Relaxed surfaces of Fe2TiAl (Fm-3m)

Miller indices refer to the conventional cell with roughly a = 5.8 Å. A slab's termination, or an adsorbate's site, needn't be the most stable one. Unless it was free, the lattice is the bulk crystal's, which may come from another functional.

A (110) slab (5 Al, 10 Fe and 5 Ti atoms, net moment 9.4 μB), relaxed in r2SCAN:
20
Lattice="4.0951 0 0 0 5.7914 0 0 0 22.8903" pbc="T T F"
Al 0 2.896 7.222
Ti 0 0 7.285
Fe 2.048 1.48 7.384
Fe 2.048 4.312 7.384
Fe 0 1.437 9.321
Fe 0 4.354 9.321
Al 2.048 0 9.455
Ti 2.048 2.896 9.453
Ti 0 0 11.445
Fe 2.048 1.45 11.445
Al 0 2.896 11.445
Fe 2.048 4.342 11.445
Al 2.048 0 13.436
Ti 2.048 2.896 13.438
Fe 0 1.437 13.57
Fe 0 4.354 13.57
Fe 2.048 1.48 15.506
Fe 2.048 4.312 15.506
Ti 0 0 15.606
Al 0 2.896 15.668

A (110) slab with F added as an adsorbate (10 Al, 1 F, 20 Fe and 10 Ti atoms, net moment 19.5 μB), relaxed in r2SCAN with the first 24 atoms held:
41
Lattice="4.0951 5.7914 0 -4.0951 5.7914 0 0 0 22.8903" pbc="T T F"
Ti 0 0 6.035
Al 0 2.896 5.972
Ti 0 5.791 6.035
Al 0 8.687 5.972
Fe -2.048 4.312 6.134
Fe 2.048 4.312 6.134
Fe -2.048 7.271 6.134
Fe 2.048 7.271 6.134
Fe 0 1.437 8.071
Fe 0 4.354 8.071
Fe 0 7.229 8.071
Fe 0 10.145 8.071
Ti -2.048 2.896 8.203
Ti 2.048 2.896 8.203
Al -2.048 5.791 8.205
Al 2.048 5.791 8.205
Ti 0 0 10.195
Al 0 2.896 10.195
Fe -2.048 4.342 10.195
Fe 2.048 4.342 10.195
Ti 0 5.791 10.195
Fe -2.048 7.241 10.195
Fe 2.048 7.241 10.195
Al 0 8.687 10.195
Al -2.045 5.791 12.185
Al 2.044 5.791 12.2
Ti -2.017 8.711 12.185
Ti 2.018 8.667 12.186
Fe -0.015 4.356 12.348
Fe -0.016 7.212 12.299
Fe 0.015 10.165 12.3
Fe 0.015 1.432 12.352
Fe -2.028 4.16 14.266
Fe 2.039 4.361 14.305
Ti -0.068 5.846 14.349
Fe 2.058 7.224 14.303
Fe -2.064 7.422 14.261
Al 0 8.687 14.339
Al 0.002 2.898 14.417
Ti -4.026 5.737 14.35
F -2.054 5.793 15.529

A (110) slab with F added as an adsorbate (10 Al, 1 F, 20 Fe and 10 Ti atoms, net moment 19.7 μB), relaxed in r2SCAN with the first 24 atoms held:
41
Lattice="4.0951 5.7914 0 -4.0951 5.7914 0 0 0 22.8903" pbc="T T F"
Ti 0 0 6.035
Al 0 2.896 5.972
Ti 0 5.791 6.035
Al 0 8.687 5.972
Fe -2.048 4.312 6.134
Fe 2.048 4.312 6.134
Fe -2.048 7.271 6.134
Fe 2.048 7.271 6.134
Fe 0 1.437 8.071
Fe 0 4.354 8.071
Fe 0 7.229 8.071
Fe 0 10.145 8.071
Ti -2.048 2.896 8.203
Ti 2.048 2.896 8.203
Al -2.048 5.791 8.205
Al 2.048 5.791 8.205
Ti 0 0 10.195
Al 0 2.896 10.195
Fe -2.048 4.342 10.195
Fe 2.048 4.342 10.195
Ti 0 5.791 10.195
Fe -2.048 7.241 10.195
Fe 2.048 7.241 10.195
Al 0 8.687 10.195
Ti -2.02 2.899 12.207
Ti 2.02 2.899 12.207
Al -2.052 5.791 12.191
Al 2.052 5.791 12.191
Fe 0 1.426 12.348
Fe 0 4.375 12.3
Fe 0 7.244 12.308
Fe 0 10.14 12.307
Fe -2.035 4.317 14.262
Fe 2.035 4.317 14.262
Ti 0 5.813 14.338
Fe -2.004 7.271 14.293
Fe 2.004 7.271 14.293
Al 0 2.924 14.392
Ti 0 11.526 14.385
Al 0 8.72 14.459
F 0 1.51 15.704

A (110) slab (10 Al, 20 Fe and 10 Ti atoms, net moment 18.9 μB), relaxed in r2SCAN with the first 24 atoms held:
40
Lattice="4.0951 5.7914 0 -4.0951 5.7914 0 0 0 22.8903" pbc="T T F"
Ti 0 0 6.035
Al 0 2.896 5.972
Ti 0 5.791 6.035
Al 0 8.687 5.972
Fe -2.048 4.312 6.134
Fe 2.048 4.312 6.134
Fe -2.048 7.271 6.134
Fe 2.048 7.271 6.134
Fe 0 1.437 8.071
Fe 0 4.354 8.071
Fe 0 7.229 8.071
Fe 0 10.145 8.071
Ti -2.048 2.896 8.203
Ti 2.048 2.896 8.203
Al -2.048 5.791 8.205
Al 2.048 5.791 8.205
Ti 0 0 10.195
Al 0 2.896 10.195
Fe -2.048 4.342 10.195
Fe 2.048 4.342 10.195
Ti 0 5.791 10.195
Fe -2.048 7.241 10.195
Fe 2.048 7.241 10.195
Al 0 8.687 10.195
Al -2.047 5.791 12.187
Al 2.048 5.792 12.193
Ti -2.014 8.689 12.187
Ti 2.015 8.686 12.187
Fe -0.001 4.344 12.35
Fe 0.001 7.221 12.302
Fe -0.001 10.153 12.302
Fe 0.002 1.448 12.351
Fe -2.025 4.304 14.26
Fe 2.031 4.303 14.266
Ti 0.001 5.85 14.336
Fe -2.069 7.28 14.258
Fe 2.065 7.28 14.267
Ti 0.001 11.524 14.338
Al 0.001 8.687 14.392
Al 0.001 2.897 14.467
